Relaxed point defects in CuP15 (P-1)

Each is one defect in a periodic cell, named by the atoms that it adds and removes. Nearby atoms may have rearranged, and its site needn't be the most stable one. Unless it was free, the lattice is the bulk crystal's, which may come from another functional.

One Cu vacancy (Cu3P60, charge +1), loosely relaxed in r2SCAN+rVV10:
63
Lattice="-0.313 5.7201 -9.5809 -9.6744 -7.0841 0.2511 -9.6963 7.1143 -0.1797" pbc="T T T"
P -7.576 7.071 -8.685
P -10.803 7.116 -8.499
P -7.54 9.377 -8.477
P -7.598 0.068 -8.41
P -4.323 7.142 -8.432
P -14.072 7.172 -8.365
P -10.812 0.095 -8.175
P -10.837 9.372 -8.219
P -7.537 2.381 -8.147
P -14.006 2.302 -7.91
P -10.829 2.34 -7.916
P -4.347 2.276 -7.829
P -6.036 6.437 -7.269
P -15.774 6.47 -7.188
P -9.121 6.542 -7.191
P -12.396 6.416 -7.148
P -9.096 9.821 -6.981
P -9.121 -0.516 -6.923
P -12.397 -0.609 -6.828
P -15.739 2.675 -6.642
P -9.103 2.768 -6.65
P -2.656 2.575 -6.454
P -6.065 2.686 -6.544
P -12.425 2.668 -6.43
Cu -9.18 4.811 -5.591
P -8.784 8.07 -5.634
Cu -9.146 -2.349 -5.473
P -12.059 7.841 -5.538
P -6.39 0.843 -5.354
P -16.037 0.865 -5.405
P -8.765 0.991 -5.343
P -12.442 0.872 -5.226
P -7.359 4.93 -4.202
P -3.665 4.855 -4.196
P -7.283 -2.19 -4.114
P -13.279 5.003 -4.075
P -10.912 4.906 -4.017
P -10.924 -2.33 -3.949
Cu -10.574 1.027 -3.875
P -16.999 3.118 -3.111
P -7.285 3.097 -3.053
P -13.638 3.099 -2.964
P -3.935 3.038 -2.949
P -10.593 3.046 -2.819
P -10.598 -4.109 -2.656
P -7.327 6.382 -2.58
P -7.278 -0.725 -2.494
P -10.569 -0.783 -2.406
P -13.649 -0.708 -2.322
P -10.595 6.34 -2.333
P -3.912 -0.709 -2.189
P -15.368 3.437 -1.675
P -5.645 3.441 -1.639
P -8.863 3.398 -1.529
P -8.867 -3.648 -1.414
P -12.183 3.335 -1.337
P -5.688 -1.441 -1.15
P -8.868 5.623 -1.191
P -12.109 -3.655 -1.141
P -15.319 -1.405 -1.093
P -8.876 -1.399 -1.147
P -12.133 5.611 -0.954
P -12.095 -1.344 -0.92

One Cu vacancy (Cu3P60, charge -1), loosely relaxed in r2SCAN+rVV10:
63
Lattice="-0.313 5.7201 -9.5809 -9.6744 -7.0841 0.2511 -9.6963 7.1143 -0.1797" pbc="T T T"
P -7.598 7.096 -8.621
P -14.064 7.179 -8.453
P -7.593 0.049 -8.394
P -10.804 7.133 -8.384
P -4.331 7.156 -8.401
P -7.548 9.408 -8.431
P -10.801 0.088 -8.168
P -7.542 2.364 -8.161
P -10.841 9.358 -8.12
P -13.998 2.314 -7.878
P -10.824 2.322 -7.912
P -4.329 2.283 -7.932
P -15.727 6.502 -7.2
P -6.042 6.475 -7.219
P -12.463 6.459 -7.101
P -9.113 6.574 -7.091
P -9.111 -0.504 -6.894
P -9.088 9.826 -6.908
P -12.39 -0.598 -6.812
P -9.096 2.764 -6.654
P -15.732 2.708 -6.619
P -6.024 2.694 -6.62
P -2.728 2.527 -6.422
P -12.403 2.641 -6.406
Cu -9.156 4.786 -5.596
Cu -9.134 -2.333 -5.458
P -12.496 7.838 -5.451
P -8.697 8.104 -5.538
P -16.028 0.917 -5.352
P -6.293 0.884 -5.362
P -8.741 1.013 -5.335
P -12.463 0.856 -5.196
P -7.247 4.94 -4.299
P -7.215 -2.171 -4.16
P -3.65 4.819 -4.229
P -13.288 4.919 -4.08
P -10.929 4.867 -4.052
P -10.935 -2.359 -3.97
Cu -10.566 1.023 -3.886
P -7.278 3.131 -3.125
P -16.991 3.158 -3.134
P -3.935 3.035 -2.932
P -13.637 3.058 -2.91
P -10.592 3.031 -2.828
P -7.326 6.357 -2.651
P -10.609 -4.111 -2.644
P -7.267 -0.728 -2.529
P -10.571 -0.794 -2.447
P -13.649 -0.725 -2.365
P -10.601 6.308 -2.381
P -3.907 -0.756 -2.213
P -15.388 3.438 -1.664
P -5.664 3.443 -1.669
P -8.84 3.392 -1.585
P -8.864 -3.628 -1.438
P -12.158 3.313 -1.306
P -8.862 5.613 -1.255
P -8.876 -1.39 -1.184
P -5.693 -1.442 -1.162
P -12.117 -3.645 -1.127
P -15.328 -1.402 -1.132
P -12.096 -1.332 -0.951
P -12.119 5.586 -0.973

One P vacancy (Cu4P59, charge +1), loosely relaxed in r2SCAN+rVV10:
63
Lattice="-0.313 5.7201 -9.5809 -9.6744 -7.0841 0.2511 -9.6963 7.1143 -0.1797" pbc="T T T"
P -7.553 7.049 -8.585
P -13.856 9.147 -8.649
P -13.99 6.955 -8.384
P -10.789 6.997 -8.403
P -10.766 9.256 -8.354
P -7.514 9.379 -8.431
P -7.573 -0.049 -8.299
P -4.316 7.139 -8.329
P -10.792 0.055 -8.137
P -10.746 2.3 -7.98
P -13.994 2.303 -7.886
P -7.231 2.122 -7.676
P -9.096 6.5 -7.089
P -6.021 6.458 -7.141
P -12.376 6.47 -6.967
P -15.677 6.572 -6.989
P -9.112 9.797 -6.993
P -9.141 -0.582 -6.836
P -2.745 2.644 -6.843
P -12.369 -0.542 -6.721
P -15.719 2.719 -6.614
P -9.089 2.714 -6.607
P -12.342 2.717 -6.492
P -6.519 1.349 -5.663
P -12.492 8.111 -5.563
P -8.788 8.102 -5.59
Cu -9.18 -2.424 -5.463
Cu -9.152 4.716 -5.546
P -16.043 0.941 -5.303
P -8.834 0.971 -5.278
P -12.421 0.996 -5.177
P -7.26 4.828 -4.268
P -7.228 -2.24 -4.236
P -3.67 4.745 -4.192
P -13.31 4.717 -4.078
Cu -10.626 8.127 -4.138
P -10.959 -2.42 -3.953
P -10.934 4.656 -4.005
Cu -10.592 1.02 -3.763
P -16.982 3.137 -3.125
P -7.324 3.098 -2.97
P -3.965 2.993 -2.855
P -7.308 -0.722 -2.679
P -13.651 3.032 -2.67
P -7.285 6.367 -2.727
P -10.594 -4.106 -2.566
P -10.577 2.981 -2.603
P -10.594 6.335 -2.612
P -3.985 -0.724 -2.457
P -13.637 -0.759 -2.354
P -10.606 -0.848 -2.434
P -15.467 3.542 -1.597
P -5.671 3.471 -1.576
P -8.81 -3.617 -1.398
P -8.847 3.556 -1.434
P -5.724 -1.314 -1.267
P -8.887 5.802 -1.316
P -8.845 -1.365 -1.239
P -12.135 -3.683 -1.054
P -15.342 -1.364 -1.124
P -12.236 3.665 -1.088
P -12.107 -1.375 -0.918
P -2.483 -1.152 -0.925

One P vacancy (Cu4P59, charge +3), relaxed in r2SCAN+rVV10:
63
Lattice="-0.313 5.7201 -9.5809 -9.6744 -7.0841 0.2511 -9.6963 7.1143 -0.1797" pbc="T T T"
P -7.486 6.997 -8.68
P -7.536 9.339 -8.504
P -10.783 7.047 -8.378
P -4.242 7.014 -8.409
P -7.377 0.624 -8.315
P -10.658 0.023 -8.165
P -10.873 9.265 -8.191
P -14.02 2.187 -8.001
P -10.856 2.261 -8.04
P -7.629 2.873 -7.922
P -4.596 2.32 -7.549
P -5.971 6.419 -7.204
P -9.027 6.57 -7.18
P -5.604 0.359 -6.965
P -9.084 9.828 -7.007
P -8.867 -0.385 -6.914
P -12.273 -0.645 -6.785
P -15.716 2.677 -6.72
P -12.45 2.632 -6.553
P -9.338 2.833 -6.618
P -11.765 6.161 -6.609
P -2.71 2.426 -6.423
P -6.255 3.195 -6.131
Cu -9.633 4.866 -5.667
P -8.7 8.118 -5.625
Cu -9 -2.341 -5.526
P -15.997 0.921 -5.361
P -12.362 7.751 -5.358
P -12.466 0.898 -5.258
P -8.863 1.095 -5.29
P -6.528 1.268 -5.069
P -7.61 4.514 -4.454
P -3.57 4.648 -4.338
P -7.131 -2.206 -4.18
P -10.884 -2.423 -4.069
P -13.375 4.801 -4.045
Cu -10.432 8.035 -4.04
P -11.068 4.652 -3.933
Cu -10.648 1 -3.846
P -16.952 3.125 -3.132
P -7.388 2.867 -3.005
P -3.921 2.905 -2.999
P -7.252 6.241 -3.024
P -13.677 2.998 -2.773
P -10.578 -4.115 -2.665
P -13.617 -0.812 -2.569
P -7.279 -0.741 -2.573
P -10.678 2.915 -2.621
P -10.592 -0.867 -2.516
P -10.62 6.268 -2.523
P -3.952 -0.743 -2.271
P -5.653 3.37 -1.75
P -15.429 3.472 -1.588
P -8.831 -3.649 -1.457
P -8.882 3.438 -1.491
P -8.767 5.721 -1.502
P -15.341 -1.456 -1.402
P -12.137 -3.722 -1.163
P -8.894 -1.404 -1.243
P -5.712 -1.393 -1.159
P -12.255 3.413 -1.152
P -12.149 -1.403 -1.057
P -12.144 5.741 -0.981

One P vacancy (Cu4P59, charge -1), loosely relaxed in r2SCAN+rVV10:
63
Lattice="-0.313 5.7201 -9.5809 -9.6744 -7.0841 0.2511 -9.6963 7.1143 -0.1797" pbc="T T T"
P -7.581 7.057 -8.582
P -10.782 7.131 -8.4
P -4.336 7.095 -8.394
P -13.985 7.187 -8.445
P -7.552 9.377 -8.407
P -7.584 -0.01 -8.184
P -10.819 9.364 -8.156
P -10.777 0.024 -8.063
P -7.549 2.271 -8.017
P -4.292 2.314 -7.956
P -14.008 2.26 -7.901
P -10.808 2.257 -7.847
P -6.029 6.434 -7.177
P -12.412 6.473 -7.094
P -9.116 6.519 -7.095
P -15.595 7.014 -6.879
P -9.095 9.801 -6.903
P -12.426 -0.635 -6.763
P -9.122 -0.512 -6.695
P -15.721 2.679 -6.623
P -9.109 2.646 -6.517
P -2.7 2.587 -6.481
P -5.945 2.126 -6.439
P -12.444 2.592 -6.403
Cu -9.132 4.723 -5.601
P -8.758 8.066 -5.561
P -12.491 7.908 -5.455
Cu -9.126 -2.402 -5.403
P -16.008 0.896 -5.309
P -12.622 0.833 -5.164
P -8.83 0.982 -5.151
P -7.212 4.845 -4.327
P -7.19 -2.22 -4.156
P -3.664 4.767 -4.183
P -10.962 4.729 -4.143
P -13.344 4.834 -4.138
Cu -10.596 8.058 -4.107
P -10.946 -2.401 -3.945
Cu -10.724 0.974 -3.845
P -16.968 3.136 -3.089
P -7.286 3.061 -3.104
P -3.96 2.982 -2.895
P -13.64 3.047 -2.847
P -10.635 2.977 -2.802
P -7.283 6.317 -2.725
P -10.588 -4.128 -2.599
P -7.272 -0.751 -2.555
P -10.59 6.268 -2.607
P -10.598 -0.843 -2.415
P -13.64 -0.78 -2.311
P -3.963 -0.756 -2.335
P -15.383 3.448 -1.604
P -8.864 3.428 -1.609
P -5.692 3.416 -1.635
P -8.834 -3.655 -1.384
P -8.879 5.667 -1.359
P -12.158 3.438 -1.277
P -8.867 -1.41 -1.181
P -5.69 -1.421 -1.171
P -12.134 -3.725 -1.087
P -15.352 -1.424 -1.116
P -12.113 5.744 -1.094
P -12.097 -1.417 -0.898

One P vacancy (Cu4P59, charge -3), loosely relaxed in r2SCAN+rVV10:
63
Lattice="-0.313 5.7201 -9.5809 -9.6744 -7.0841 0.2511 -9.6963 7.1143 -0.1797" pbc="T T T"
P -7.595 7.154 -8.592
P -7.547 0.01 -8.389
P -7.54 2.258 -8.379
P -4.343 7.157 -8.376
P -10.841 7.264 -8.367
P -7.529 9.471 -8.373
P -14.059 7.412 -8.279
P -10.812 0.042 -8.164
P -10.876 9.489 -8.019
P -10.861 2.279 -7.922
P -4.279 2.458 -7.854
P -13.994 2.311 -7.818
P -6.057 6.469 -7.197
P -15.741 6.587 -7.057
P -12.451 6.554 -7.053
P -9.144 6.605 -7.118
P -9.095 -0.548 -6.925
P -9.055 9.864 -6.86
P -12.4 -0.631 -6.805
P -9.015 2.716 -6.839
P -15.719 2.714 -6.553
P -12.38 2.592 -6.371
P -2.72 2.635 -6.352
Cu -9.138 4.725 -5.742
P -8.731 8.107 -5.545
Cu -9.095 -2.316 -5.403
P -8.688 1.01 -5.418
P -12.444 7.936 -5.369
P -16.033 0.897 -5.311
P -12.46 0.804 -5.169
P -6.522 0.861 -5.21
P -7.25 4.82 -4.413
P -3.609 4.806 -4.273
P -10.96 4.734 -4.22
P -13.353 4.834 -4.14
Cu -10.546 8.091 -4.069
P -10.926 -2.371 -3.972
P -7.251 -2.22 -4.002
Cu -10.493 0.968 -3.93
P -7.308 3.078 -3.139
P -3.964 3.012 -3.007
P -13.642 3.038 -2.861
P -10.606 2.99 -2.881
P -17.027 3.123 -2.92
P -7.292 6.308 -2.826
P -10.582 6.26 -2.65
P -10.542 -4.084 -2.616
P -10.544 -0.826 -2.4
P -7.283 -0.756 -2.396
P -13.63 -0.746 -2.394
P -3.937 -0.77 -2.309
P -5.676 3.44 -1.72
P -8.867 3.457 -1.634
P -15.349 3.453 -1.544
P -8.863 5.692 -1.419
P -12.12 3.371 -1.313
P -12.154 -3.71 -1.185
P -8.865 -3.656 -1.152
P -15.349 -1.398 -1.216
P -5.635 -1.435 -1.089
P -12.069 5.681 -1.106
P -12.119 -1.382 -0.953
P -8.902 -1.426 -1.03

One P vacancy (Cu4P59, charge -2, atomic moments summing to 0.5 μB), loosely relaxed in r2SCAN+rVV10:
63
Lattice="-0.313 5.7201 -9.5809 -9.6744 -7.0841 0.2511 -9.6963 7.1143 -0.1797" pbc="T T T"
P -7.598 7.145 -8.593
P -7.526 -0.014 -8.353
P -10.845 7.221 -8.365
P -4.348 7.162 -8.371
P -7.552 9.461 -8.377
P -7.439 2.246 -8.28
P -14.074 7.281 -8.296
P -10.798 0.046 -8.156
P -10.881 9.453 -8.078
P -4.354 2.348 -7.97
P -10.805 2.286 -7.925
P -14.005 2.316 -7.83
P -6.059 6.475 -7.19
P -9.142 6.588 -7.115
P -15.739 6.531 -7.016
P -12.442 6.54 -7.017
P -9.1 -0.555 -6.902
P -9.101 9.858 -6.872
P -12.398 -0.61 -6.796
P -8.973 2.699 -6.777
P -15.735 2.721 -6.56
P -12.367 2.617 -6.395
P -2.796 2.644 -6.44
Cu -9.123 4.724 -5.726
P -8.767 8.108 -5.55
Cu -9.111 -2.335 -5.394
P -8.689 0.982 -5.377
P -12.49 7.984 -5.39
P -16.046 0.912 -5.309
P -12.463 0.839 -5.175
P -6.505 0.836 -5.19
P -7.229 4.829 -4.406
P -10.95 4.735 -4.227
P -13.346 4.835 -4.171
P -3.608 4.818 -4.219
Cu -10.584 8.119 -4.077
P -7.232 -2.212 -4.044
P -10.9 -2.362 -3.922
Cu -10.514 0.971 -3.914
P -7.299 3.086 -3.138
P -3.945 3.023 -2.957
P -17.008 3.131 -2.965
P -13.645 3.048 -2.881
P -10.6 2.999 -2.875
P -7.278 6.319 -2.822
P -10.58 6.27 -2.669
P -10.559 -4.086 -2.561
P -10.547 -0.812 -2.373
P -3.939 -0.752 -2.36
P -7.281 -0.738 -2.445
P -13.625 -0.733 -2.349
P -5.68 3.441 -1.702
P -15.346 3.471 -1.572
P -8.862 3.468 -1.634
P -8.863 5.704 -1.429
P -12.13 3.399 -1.337
P -8.848 -3.646 -1.224
P -15.355 -1.398 -1.193
P -12.156 -3.689 -1.112
P -8.872 -1.416 -1.056
P -5.635 -1.41 -1.135
P -12.082 5.715 -1.143
P -12.112 -1.37 -0.909

One interstitial Cu atom (Cu5P60, charge +1), loosely relaxed in r2SCAN+rVV10:
65
Lattice="-0.313 5.7201 -9.5809 -9.6744 -7.0841 0.2511 -9.6963 7.1143 -0.1797" pbc="T T T"
P -7.554 7.071 -8.515
P -7.545 -0.019 -8.441
P -4.335 7.12 -8.409
P -7.534 9.388 -8.365
P -13.992 7.116 -8.345
P -10.778 7.113 -8.334
P -10.792 0.014 -8.208
P -7.512 2.3 -8.245
P -10.813 9.35 -8.121
P -10.805 2.269 -8.004
P -4.294 2.25 -7.91
P -14.001 2.284 -7.908
P -15.721 6.458 -7.183
P -5.982 6.45 -7.13
P -9.081 -0.571 -6.952
P -12.387 6.447 -6.99
P -9.1 6.544 -7.034
P -9.086 9.801 -6.867
P -12.379 -0.646 -6.844
P -9.074 2.712 -6.753
P -6.035 2.673 -6.668
P -15.689 2.729 -6.596
P -12.359 2.647 -6.502
P -2.695 2.573 -6.442
Cu -9.145 4.699 -5.666
P -8.773 8.09 -5.48
Cu -9.101 -2.362 -5.449
P -6.344 0.879 -5.392
P -8.717 0.976 -5.41
P -12.467 7.92 -5.385
P -15.913 0.946 -5.313
P -12.321 0.868 -5.266
P -7.25 4.859 -4.363
P -3.673 4.685 -4.3
P -10.953 4.712 -4.19
P -13.371 4.796 -4.201
P -7.224 -2.205 -4.106
P -10.927 -2.404 -4.001
Cu -10.605 8.073 -4.03
Cu -14.107 1.001 -3.864
Cu -10.475 0.976 -3.919
P -7.305 3.082 -3.139
P -17.02 3.141 -3.043
P -13.718 3.031 -2.885
P -10.608 2.967 -2.87
P -3.966 2.969 -2.915
P -7.351 6.327 -2.758
P -10.61 -4.087 -2.586
P -10.616 6.228 -2.612
P -13.73 -0.82 -2.509
P -10.583 -0.817 -2.499
P -7.296 -0.719 -2.516
P -3.969 -0.8 -2.387
P -5.706 3.427 -1.677
P -8.873 3.397 -1.619
P -15.415 3.47 -1.582
P -8.882 -3.602 -1.353
P -12.159 3.332 -1.355
P -8.905 5.636 -1.371
P -15.387 -1.407 -1.197
P -8.915 -1.361 -1.168
P -5.687 -1.404 -1.171
P -12.176 -3.608 -1.116
P -12.148 5.643 -1.135
P -12.156 -1.269 -1.029

One interstitial Cu atom (Cu5P60, charge +3), relaxed in r2SCAN+rVV10:
65
Lattice="-0.313 5.7201 -9.5809 -9.6744 -7.0841 0.2511 -9.6963 7.1143 -0.1797" pbc="T T T"
P -4.336 7.104 -8.679
P -10.76 7.074 -8.574
P -7.516 -0.037 -8.394
P -7.499 7.089 -8.351
P -10.779 9.374 -8.39
P -10.77 -0.015 -8.215
P -14.019 2.307 -8.17
P -7.478 2.283 -8.178
P -13.999 7.088 -8.192
P -7.469 9.351 -8.153
P -10.777 2.227 -8.016
P -4.312 2.211 -7.775
P -5.789 6.396 -7.193
P -15.752 6.405 -7.073
P -12.236 6.386 -7.094
P -9.2 6.494 -7.112
P -12.468 -0.678 -7.028
P -9.092 -0.596 -6.936
P -9.205 9.831 -6.923
P -12.447 2.709 -6.698
P -9.088 2.71 -6.731
P -15.47 2.712 -6.573
P -2.538 2.681 -6.596
P -6.055 2.645 -6.537
Cu -9.225 4.704 -5.659
P -11.852 7.983 -5.565
P -9.414 8.085 -5.599
P -12.654 0.892 -5.451
Cu -9.171 -2.368 -5.43
P -15.175 0.879 -5.37
P -8.822 0.958 -5.395
P -6.45 0.841 -5.296
P -7.254 4.808 -4.471
P -3.644 4.791 -4.198
P -13.348 4.876 -4.162
P -7.273 -2.274 -4.13
P -10.978 4.716 -4.142
Cu -10.743 0.966 -3.964
P -10.948 -2.353 -3.933
Cu -17.107 1.068 -3.899
Cu -10.717 8.088 -3.607
P -7.301 3.057 -3.197
P -13.689 3.031 -2.967
P -17.032 3.132 -3.006
P -10.652 2.96 -2.852
P -3.957 3.024 -2.885
P -7.358 6.254 -2.882
P -7.293 -0.763 -2.556
P -10.621 -4.019 -2.489
P -10.644 6.162 -2.498
P -10.611 -0.791 -2.412
P -13.662 -0.705 -2.394
P -3.953 -0.763 -2.319
P -8.852 3.382 -1.667
P -5.739 3.464 -1.704
P -15.357 3.424 -1.616
P -12.226 3.313 -1.356
P -8.861 5.625 -1.377
P -8.88 -3.586 -1.268
P -15.396 -1.357 -1.241
P -5.699 -1.444 -1.192
P -8.884 -1.34 -1.151
P -12.188 -3.58 -1.041
P -12.188 5.601 -1.049
P -12.156 -1.285 -0.917

One interstitial Cu atom (Cu5P60, charge -1), relaxed in r2SCAN+rVV10:
65
Lattice="-0.313 5.7201 -9.5809 -9.6744 -7.0841 0.2511 -9.6963 7.1143 -0.1797" pbc="T T T"
P -7.521 7.185 -8.621
P -10.762 7.104 -8.361
P -4.279 7.191 -8.398
P -7.516 9.474 -8.445
P -7.503 -0.103 -8.319
P -13.949 7.067 -8.29
P -10.753 0.073 -8.158
P -7.479 2.206 -8.221
P -10.822 9.346 -8.172
P -4.267 2.209 -7.93
P -13.908 2.342 -7.869
P -10.775 2.309 -7.876
P -5.984 6.543 -7.195
P -9.017 6.55 -7.121
P -12.315 6.42 -6.956
P -15.647 6.531 -7
P -9.093 -0.536 -6.853
P -9.087 9.828 -6.943
P -12.353 -0.608 -6.817
P -8.981 2.729 -6.704
P -5.988 2.705 -6.686
P -15.659 2.734 -6.615
P -2.678 2.568 -6.459
P -12.336 2.644 -6.36
Cu -8.777 4.742 -5.691
Cu -15.535 4.732 -5.645
P -8.713 8.109 -5.584
Cu -9.288 -2.369 -5.49
P -12.414 7.925 -5.386
P -15.98 0.966 -5.308
P -8.708 1.014 -5.324
P -6.294 0.996 -5.289
P -12.431 0.827 -5.179
P -10.6 4.665 -4.358
P -13.688 4.987 -4.361
P -6.967 4.885 -4.281
P -3.691 4.835 -4.162
Cu -10.509 8.099 -4.107
P -7.545 -2.245 -4.024
P -10.98 -2.369 -3.928
Cu -10.523 0.984 -3.874
P -13.745 3.178 -3.164
P -17.057 3.087 -3.005
P -10.488 3.057 -2.967
P -7.219 3.127 -3.036
P -3.956 3.034 -2.89
P -10.493 6.195 -2.858
P -7.216 6.352 -2.684
P -10.584 -4.111 -2.591
P -7.353 -0.735 -2.459
P -4.143 -0.708 -2.548
P -10.578 -0.823 -2.392
P -13.645 -0.718 -2.281
P -15.346 3.446 -1.687
P -5.635 3.439 -1.569
P -12.195 3.485 -1.618
P -8.833 3.483 -1.557
P -12.154 5.746 -1.455
P -8.885 5.709 -1.392
P -8.885 -3.658 -1.294
P -5.704 -1.427 -1.177
P -12.129 -3.689 -1.101
P -15.318 -1.392 -1.053
P -8.908 -1.405 -1.085
P -12.093 -1.367 -0.899

One interstitial Cu atom (Cu5P60, charge -3), loosely relaxed in r2SCAN+rVV10:
65
Lattice="-0.313 5.7201 -9.5809 -9.6744 -7.0841 0.2511 -9.6963 7.1143 -0.1797" pbc="T T T"
P -7.564 7.096 -8.604
P -10.763 7.091 -8.464
P -7.477 9.452 -8.425
P -7.579 -0.012 -8.318
P -14.047 7.135 -8.336
P -7.533 2.312 -8.187
P -4.258 7.22 -8.167
P -10.818 9.34 -8.232
P -10.871 0.085 -8.046
P -4.301 2.275 -7.963
P -10.817 2.284 -7.837
P -13.978 2.358 -7.737
P -15.719 6.515 -7.068
P -12.368 6.453 -7.075
P -9.108 6.521 -7.132
P -6.068 6.503 -7.126
P -9.087 9.827 -6.979
P -9.091 -0.546 -6.811
P -6 2.731 -6.659
P -9.041 2.732 -6.64
P -12.363 -0.582 -6.545
P -2.671 2.588 -6.527
P -15.741 2.779 -6.539
P -12.343 2.675 -6.305
Cu -9.187 4.741 -5.609
P -8.716 8.104 -5.595
P -12.399 7.918 -5.47
Cu -9.143 -2.403 -5.424
P -16.114 0.952 -5.275
P -8.675 0.985 -5.289
P -6.304 0.99 -5.321
P -12.389 0.925 -5.016
P -3.574 4.753 -4.28
P -7.269 4.898 -4.299
P -13.244 4.718 -4.162
Cu -10.481 8.085 -4.188
P -7.268 -2.267 -4.061
P -11.012 4.674 -4.115
P -10.999 -2.393 -3.969
Cu -10.43 1.001 -3.82
P -7.355 3.132 -3.052
P -4.051 2.922 -3.048
P -17.005 3.083 -2.994
P -13.68 2.866 -2.845
P -10.598 -4.153 -2.653
P -10.61 2.922 -2.698
P -7.283 6.35 -2.679
P -10.575 6.363 -2.715
P -4.039 -0.742 -2.515
P -13.67 -0.765 -2.403
P -10.554 -0.789 -2.404
P -7.317 -0.805 -2.447
P -5.677 3.385 -1.66
P -15.366 3.4 -1.565
P -8.883 3.497 -1.5
P -8.937 5.75 -1.35
P -8.906 -3.692 -1.324
P -12.207 2.965 -1.271
P -12.23 -3.942 -1.223
P -5.637 -1.454 -1.179
P -15.322 -1.442 -1.134
P -8.925 -1.442 -1.082
P -12.103 -1.141 -0.961
P -2.435 -0.92 -1.043
Cu -2.51 1.192 -0.362

One interstitial Cu atom (Cu5P60, charge -2, atomic moments summing to 0.4 μB), loosely relaxed in r2SCAN+rVV10:
65
Lattice="-0.313 5.7201 -9.5809 -9.6744 -7.0841 0.2511 -9.6963 7.1143 -0.1797" pbc="T T T"
P -7.565 7.112 -8.616
P -10.778 7.104 -8.452
P -14.048 7.126 -8.35
P -7.501 9.447 -8.422
P -7.577 -0.012 -8.346
P -7.54 2.314 -8.189
P -4.273 7.22 -8.169
P -10.826 9.349 -8.22
P -10.856 0.084 -8.026
P -4.313 2.265 -7.963
P -10.826 2.295 -7.825
P -13.983 2.358 -7.727
P -12.38 6.446 -7.073
P -15.725 6.495 -7.096
P -9.107 6.531 -7.136
P -6.07 6.482 -7.15
P -9.098 9.828 -6.964
P -9.085 -0.556 -6.839
P -6.011 2.714 -6.661
P -12.371 -0.58 -6.557
P -9.046 2.733 -6.641
P -2.689 2.584 -6.523
P -15.761 2.751 -6.534
P -12.355 2.67 -6.289
Cu -9.166 4.742 -5.598
P -8.736 8.097 -5.603
P -12.43 7.914 -5.47
Cu -9.135 -2.394 -5.419
P -16.097 0.931 -5.29
P -8.683 0.986 -5.301
P -6.318 0.956 -5.336
P -12.408 0.916 -5.012
P -7.251 4.9 -4.298
P -3.594 4.771 -4.243
Cu -10.511 8.072 -4.198
P -7.252 -2.242 -4.073
P -13.253 4.712 -4.146
P -10.999 4.67 -4.109
P -10.972 -2.384 -3.954
Cu -10.447 0.991 -3.827
P -7.339 3.13 -3.059
P -4.016 2.942 -3.015
P -16.985 3.098 -3.023
P -13.659 2.881 -2.823
P -10.583 -4.158 -2.661
P -10.605 2.923 -2.704
P -10.579 6.359 -2.707
P -7.283 6.356 -2.681
P -7.313 -0.787 -2.453
P -4.037 -0.735 -2.515
P -13.663 -0.75 -2.379
P -10.558 -0.801 -2.393
P -5.67 3.396 -1.66
P -15.362 3.418 -1.576
P -8.874 3.497 -1.513
P -8.934 5.748 -1.355
P -8.888 -3.7 -1.35
P -12.184 3.009 -1.254
P -12.186 -3.922 -1.206
P -5.636 -1.439 -1.181
P -8.91 -1.456 -1.095
P -15.324 -1.437 -1.131
P -2.442 -0.924 -1.035
P -12.106 -1.186 -0.943
Cu -2.511 1.2 -0.366

One interstitial P atom (Cu4P61, charge +1), loosely relaxed in r2SCAN+rVV10:
65
Lattice="-0.313 5.7201 -9.5809 -9.6744 -7.0841 0.2511 -9.6963 7.1143 -0.1797" pbc="T T T"
P -7.67 7.165 -8.805
P -10.921 7.154 -8.54
P -7.588 9.46 -8.509
P -14.11 7.16 -8.386
P -7.648 0.008 -8.345
P -4.354 7.153 -8.326
P -10.921 9.392 -8.28
P -7.566 2.319 -8.172
P -10.908 0.024 -7.926
P -10.838 2.283 -7.869
P -4.39 2.292 -7.934
P -14.064 2.312 -7.824
P -6.18 6.42 -7.382
P -9.197 6.548 -7.315
P -15.777 6.478 -7.143
P -12.457 6.489 -7.108
P -9.178 9.839 -7.037
P -9.124 -0.531 -6.785
P -9.088 2.762 -6.651
P -12.545 -0.568 -6.579
P -15.835 2.68 -6.599
P -6.073 2.702 -6.619
P -2.747 2.624 -6.528
P -12.429 2.779 -6.437
Cu -9.09 4.818 -5.659
P -6.578 7.899 -5.748
P -8.91 8.064 -5.747
P -12.49 7.945 -5.49
Cu -9.12 -2.399 -5.436
P -6.354 0.908 -5.331
P -8.71 1.034 -5.284
P -12.359 1.072 -5.084
P -7.175 4.979 -4.338
P -7.184 -2.245 -4.168
P -10.871 4.816 -4.155
P -13.25 4.993 -4.221
Cu -10.588 8.083 -4.183
P -3.577 4.866 -4.122
P -14.265 1.489 -4.01
P -10.893 -2.356 -3.927
Cu -10.487 1.004 -3.742
P -16.902 3.091 -3.128
P -7.26 3.176 -3.136
P -3.91 3.014 -2.947
P -13.587 3.225 -2.945
P -10.554 3.074 -2.784
P -10.542 -4.14 -2.653
P -7.192 6.416 -2.7
P -7.26 -0.774 -2.559
P -10.517 6.355 -2.616
P -3.904 -0.673 -2.37
P -10.523 -0.871 -2.331
P -13.498 -0.771 -2.169
P -5.637 3.429 -1.677
P -15.326 3.479 -1.644
P -8.798 3.534 -1.585
P -8.791 -3.728 -1.417
P -8.815 5.769 -1.352
P -12.083 3.519 -1.269
P -5.635 -1.397 -1.22
P -12.075 -3.815 -1.124
P -8.785 -1.484 -1.145
P -15.283 -1.411 -1.096
P -12.051 5.812 -1.123
P -11.996 -1.531 -0.802
